Relaxed surfaces of Co8Ge (I4/mmm)

Miller indices refer to the conventional cell with roughly a = 7.5 Å, c = 3.6 Å. A slab's termination, or an adsorbate's site, needn't be the most stable one. Unless it was free, the lattice is the bulk crystal's, which may come from another functional.

A (301) slab (40 Co and 5 Ge atoms, net moment 63.9 μB), relaxed in RPBE:
45
Lattice="7.6039 0 0 3.8019 6.5793 0 0 0 22.3746" pbc="T T F"
Ge 3.802 3.643 6.856
Co 2.523 1.441 7.131
Co 5.081 1.441 7.131
Co 7.604 1.499 7.138
Co 6.362 3.668 7.099
Co 8.845 3.668 7.099
Co 7.604 5.843 7.101
Co 5.084 5.86 7.117
Co 10.124 5.86 7.117
Co 2.588 0.003 9.098
Co 5.016 0.003 9.098
Co 1.307 2.22 9.099
Co 3.802 2.176 9.135
Co 6.297 2.22 9.099
Co 5.103 4.362 9.132
Co 7.604 4.405 9.056
Co 10.105 4.362 9.132
Ge 3.802 6.574 9.173
Co 3.802 0.76 11.128
Co 6.295 5.137 11.141
Co 8.913 5.137 11.141
Co 1.309 0.706 11.234
Co 6.295 0.706 11.234
Co 2.588 2.922 11.187
Co 5.016 2.922 11.187
Ge 7.604 2.922 11.187
Co 3.802 5.083 11.247
Co 2.501 1.481 13.243
Co 5.103 1.481 13.243
Co 3.802 3.667 13.239
Ge 7.604 5.849 13.202
Co 7.604 1.439 13.318
Co 6.297 3.623 13.275
Co 8.911 3.623 13.275
Co 5.016 5.84 13.276
Co 10.191 5.84 13.276
Co 7.604 4.344 15.237
Co 5.081 4.402 15.244
Co 10.127 4.402 15.244
Co 0 0 15.273
Co 6.362 2.175 15.276
Co 8.845 2.175 15.276
Co 6.322 6.562 15.257
Co 8.886 6.562 15.257
Ge 3.802 2.201 15.519

A (301) slab with O added as an adsorbate (40 Co, 5 Ge and 1 O atoms, net moment 62.8 μB), relaxed in RPBE with the first 27 atoms held:
46
Lattice="3.8019 6.5793 0 -3.8019 6.5793 0 0 0 22.3746" pbc="T T F"
Ge 0 10.222 5.606
Co -1.241 3.668 5.849
Co 1.241 3.668 5.849
Co 0 1.499 5.888
Co 0 5.843 5.851
Co -2.52 5.86 5.867
Co 2.52 5.86 5.867
Co -1.279 8.02 5.881
Co 1.279 8.02 5.881
Co 0 4.405 7.806
Co -1.214 6.583 7.848
Co 1.214 6.583 7.848
Co -2.495 8.8 7.849
Co 2.495 8.8 7.849
Co -2.501 4.362 7.882
Co 2.501 4.362 7.882
Co 0 8.756 7.885
Ge 0 13.153 7.923
Ge 0 2.922 9.937
Co -1.309 5.137 9.891
Co 1.309 5.137 9.891
Co 0 7.339 9.878
Co -1.214 9.501 9.937
Co 1.214 9.501 9.937
Co -2.493 7.285 9.984
Co 2.493 7.285 9.984
Co 0 11.663 9.997
Co 0 1.43 12.048
Co -1.294 3.622 12.028
Co 1.294 3.622 12.028
Co -2.574 5.845 12.033
Ge 0 5.843 11.976
Co 2.574 5.845 12.033
Co -1.298 8.045 11.997
Co 1.298 8.044 11.997
Co 0 10.253 11.974
Co -1.24 2.159 13.998
Co 1.24 2.159 13.998
Co -1.241 10.96 13.979
Co 1.241 10.961 13.979
Co 0 13.154 14.007
Co 0 4.279 14.072
Co -1.296 6.56 14.103
Co 1.297 6.56 14.104
Ge 0 8.795 14.205
O 0 5.727 15.216

A (301) slab with O added as an adsorbate (40 Co, 5 Ge and 1 O atoms, net moment 62.7 μB), relaxed in RPBE with the first 27 atoms held:
46
Lattice="3.8019 6.5793 0 -3.8019 6.5793 0 0 0 22.3746" pbc="T T F"
Ge 0 10.222 5.606
Co -1.241 3.668 5.849
Co 1.241 3.668 5.849
Co 0 1.499 5.888
Co 0 5.843 5.851
Co -2.52 5.86 5.867
Co 2.52 5.86 5.867
Co -1.279 8.02 5.881
Co 1.279 8.02 5.881
Co 0 4.405 7.806
Co -1.214 6.583 7.848
Co 1.214 6.583 7.848
Co -2.495 8.8 7.849
Co 2.495 8.8 7.849
Co -2.501 4.362 7.882
Co 2.501 4.362 7.882
Co 0 8.756 7.885
Ge 0 13.153 7.923
Ge 0 2.922 9.937
Co -1.309 5.137 9.891
Co 1.309 5.137 9.891
Co 0 7.339 9.878
Co -1.214 9.501 9.937
Co 1.214 9.501 9.937
Co -2.493 7.285 9.984
Co 2.493 7.285 9.984
Co 0 11.663 9.997
Co -1.301 3.619 12.002
Co 1.312 3.627 12.031
Co -2.589 5.843 12.024
Co 2.59 5.84 12.031
Ge 0.008 5.856 11.951
Co -1.303 8.067 11.976
Co 1.293 8.057 11.991
Co -0.005 10.242 11.989
Co 0 1.429 12.067
Co -1.229 2.223 13.999
Co 1.257 2.185 14.006
Co -0.029 4.333 13.973
Co -2.482 4.386 13.972
Co -1.278 6.573 13.988
Co 1.229 6.541 14.07
Co -3.755 6.604 14.085
Co -1.267 10.945 14.077
Ge 0.013 8.77 14.246
O 2.555 5.874 15.203

A (301) slab with O added as an adsorbate (40 Co, 5 Ge and 1 O atoms, net moment 62.6 μB), relaxed in RPBE with the first 27 atoms held:
46
Lattice="3.8019 6.5793 0 -3.8019 6.5793 0 0 0 22.3746" pbc="T T F"
Ge 0 10.222 5.606
Co -1.241 3.668 5.849
Co 1.241 3.668 5.849
Co 0 1.499 5.888
Co 0 5.843 5.851
Co -2.52 5.86 5.867
Co 2.52 5.86 5.867
Co -1.279 8.02 5.881
Co 1.279 8.02 5.881
Co 0 4.405 7.806
Co -1.214 6.583 7.848
Co 1.214 6.583 7.848
Co -2.495 8.8 7.849
Co 2.495 8.8 7.849
Co -2.501 4.362 7.882
Co 2.501 4.362 7.882
Co 0 8.756 7.885
Ge 0 13.153 7.923
Ge 0 2.922 9.937
Co -1.309 5.137 9.891
Co 1.309 5.137 9.891
Co 0 7.339 9.878
Co -1.214 9.501 9.937
Co 1.214 9.501 9.937
Co -2.493 7.285 9.984
Co 2.493 7.285 9.984
Co 0 11.663 9.997
Co -0.003 1.44 12.036
Co -1.317 3.63 12.049
Co 1.293 3.627 12.015
Co -2.587 5.835 12.046
Ge -0.023 5.834 11.993
Co 2.572 5.83 12.001
Co -1.292 8.051 11.988
Co 1.294 8.055 11.97
Co -0.002 10.242 11.98
Co 1.227 2.175 14.001
Co 2.511 4.405 13.975
Co 1.302 6.581 13.986
Co 3.757 6.597 13.989
Co 2.545 8.724 13.99
Co 0.006 4.321 14.082
Co -1.337 6.591 14.111
Co 1.234 10.994 14.096
Ge -0.024 8.78 14.215
O -1.22 5.096 15.231

A (301) slab (40 Co and 5 Ge atoms, net moment 70.6 μB), relaxed in r2SCAN:
45
Lattice="7.5169 0 0 3.7585 6.5209 0 0 0 22.2817" pbc="T T F"
Ge 3.758 3.573 6.808
Co 2.489 1.421 7.144
Co 5.028 1.421 7.144
Co 6.299 3.632 7.106
Co 8.735 3.632 7.106
Co 5.01 5.764 7.137
Co 7.517 5.785 7.126
Co 10.024 5.764 7.137
Co 7.517 1.468 7.168
Co 7.517 4.371 9.045
Co 2.558 0.008 9.08
Co 4.959 0.008 9.08
Co 1.304 2.205 9.072
Co 3.758 2.165 9.119
Co 6.213 2.205 9.072
Co 5.041 4.308 9.107
Co 9.993 4.308 9.107
Ge 3.758 6.519 9.155
Co 3.758 0.757 11.089
Co 2.551 2.903 11.141
Co 4.966 2.903 11.141
Ge 7.517 2.903 11.141
Co 6.219 5.096 11.093
Co 8.815 5.096 11.093
Co 1.298 0.711 11.189
Co 6.219 0.711 11.189
Co 3.758 5.049 11.192
Ge 7.517 5.809 13.127
Co 7.517 1.435 13.237
Co 2.476 1.498 13.174
Co 5.041 1.498 13.174
Co 3.758 3.641 13.163
Co 6.213 3.601 13.209
Co 8.821 3.601 13.209
Co 4.959 5.799 13.201
Co 10.074 5.799 13.201
Co 2.507 0.042 15.145
Co 5.01 0.042 15.145
Co 7.517 4.338 15.114
Co 5.028 4.385 15.138
Co 10.006 4.385 15.138
Co 7.517 0.021 15.156
Co 6.299 2.174 15.176
Co 8.735 2.174 15.176
Ge 3.758 2.234 15.474

A (110) slab (16 Co and 2 Ge atoms, net moment 29 μB), relaxed in r2SCAN with the first 6 atoms held:
18
Lattice="3.5526 0 0 1.7763 5.3153 0 0 0 22.8479" pbc="T T F"
Co 1.776 0 10.501
Co 3.553 1.803 10.523
Co 1.776 3.513 10.523
Ge 0 0 12.325
Co 1.776 1.824 12.325
Co 3.553 3.491 12.325
Ge 1.776 0 6.978
Co 3.553 1.749 7.049
Co 1.776 3.566 7.049
Co 1.776 1.796 8.797
Co 3.553 3.519 8.797
Co 0 0 8.852
Co 1.776 0 14.142
Co 3.553 1.794 14.122
Co 1.776 3.521 14.122
Co 0 0 15.776
Co 1.776 1.771 15.795
Co 3.553 3.544 15.795

A (100) slab (48 Co and 6 Ge atoms, net moment 84.7 μB), relaxed in r2SCAN:
54
Lattice="7.1051 0 0 0 7.5169 0 0 0 25.2954" pbc="T T F"
Ge 0.003 0 7.008
Co 0.003 2.522 7.226
Co 0.003 4.995 7.226
Co 1.738 3.758 8.324
Co 5.371 3.758 8.322
Co 1.764 1.239 8.382
Co 5.344 1.241 8.381
Co 1.764 6.278 8.382
Co 5.344 6.276 8.381
Co 3.555 2.471 9.423
Co 3.555 5.046 9.423
Co 3.555 0 9.523
Co 0 2.456 9.526
Co 0 5.061 9.526
Co 7.104 0 9.593
Co 1.804 1.202 10.775
Co 5.304 1.201 10.775
Ge 1.785 3.758 10.762
Ge 5.32 3.758 10.76
Co 1.804 6.315 10.775
Co 5.304 6.316 10.775
Co 3.554 0 11.994
Co 7.104 0 11.998
Co 3.558 2.467 12.037
Co 3.558 5.05 12.037
Co 7.099 2.458 12.063
Co 7.099 5.059 12.063
Co 1.782 1.301 13.232
Co 1.782 6.216 13.232
Co 5.323 1.292 13.258
Co 1.778 3.758 13.297
Co 5.327 3.758 13.301
Co 5.323 6.225 13.258
Ge 3.561 0 14.536
Ge 7.096 0 14.533
Co 3.578 2.558 14.521
Co 7.077 2.556 14.52
Co 3.578 4.959 14.521
Co 7.077 4.96 14.52
Co 1.777 3.758 15.703
Co 1.776 1.302 15.77
Co 5.327 3.758 15.772
Co 1.776 6.215 15.77
Co 5.326 1.287 15.873
Co 5.326 6.23 15.873
Co 0.012 2.52 16.913
Co 3.537 2.518 16.915
Co 0.012 4.997 16.913
Co 3.537 4.999 16.915
Co 0.038 0 16.972
Co 3.51 0 16.973
Co 1.773 1.237 18.069
Co 1.773 6.28 18.069
Ge 1.773 3.758 18.287

A (411) slab (56 Co and 7 Ge atoms, net moment 99.8 μB), relaxed in r2SCAN with the first 21 atoms held:
63
Lattice="7.5265 0 0 1.2384 8.2214 0 0 0 24.8478" pbc="T T F"
Co 2.481 4.168 10.828
Co 5.011 4.171 10.858
Co 7.542 4.202 10.856
Co 1.273 2.139 11.35
Co 3.738 2.106 11.322
Co 6.269 2.136 11.319
Ge 0 0 11.9
Co 2.546 0.028 11.924
Co 6.219 8.193 11.876
Co 7.492 6.082 12.45
Co 2.496 6.085 12.48
Co 5.027 6.116 12.478
Co 1.223 4.02 12.944
Co 3.754 4.05 12.941
Co 6.284 4.053 12.972
Co 2.466 1.886 13.498
Ge 5.011 1.914 13.522
Co 7.557 1.942 13.546
Co 2.511 8.03 14.1
Co 4.977 7.996 14.072
Co 7.507 7.999 14.102
Ge 1.267 2.243 6.978
Co 6.321 2.331 7.179
Co 3.747 2.366 7.192
Co 2.551 0.276 7.723
Co 7.509 0.258 7.689
Co 5.023 0.377 7.693
Co 2.468 6.471 8.22
Co 5.016 6.502 8.225
Co 7.528 6.511 8.19
Ge 6.257 4.4 8.489
Co 1.278 4.332 8.619
Co 3.711 4.36 8.629
Co 2.528 2.257 9.241
Co 5.006 2.277 9.22
Co 7.535 2.229 9.263
Co 1.268 0.211 9.727
Co 6.26 0.17 9.714
Co 3.801 0.232 9.755
Co 1.197 6.235 10.246
Ge 3.762 6.298 10.312
Co 6.317 6.33 10.317
Co 6.254 5.934 14.568
Co 1.221 5.954 14.595
Co 3.773 5.979 14.613
Ge 2.489 3.813 15.079
Co 7.453 3.823 15.093
Co 5.059 3.89 15.134
Co 1.223 1.68 15.675
Co 3.76 1.679 15.699
Co 6.28 1.739 15.694
Co 6.228 7.889 16.224
Co 1.252 7.898 16.26
Co 3.735 7.888 16.251
Co 2.491 5.81 16.696
Co 4.992 5.778 16.667
Ge 7.483 5.856 17.001
Co 1.226 3.715 17.161
Co 3.774 3.691 17.159
Co 6.256 3.675 17.205
Co 2.492 1.728 17.662
Co 5.009 1.685 17.691
Co 7.522 1.695 17.694
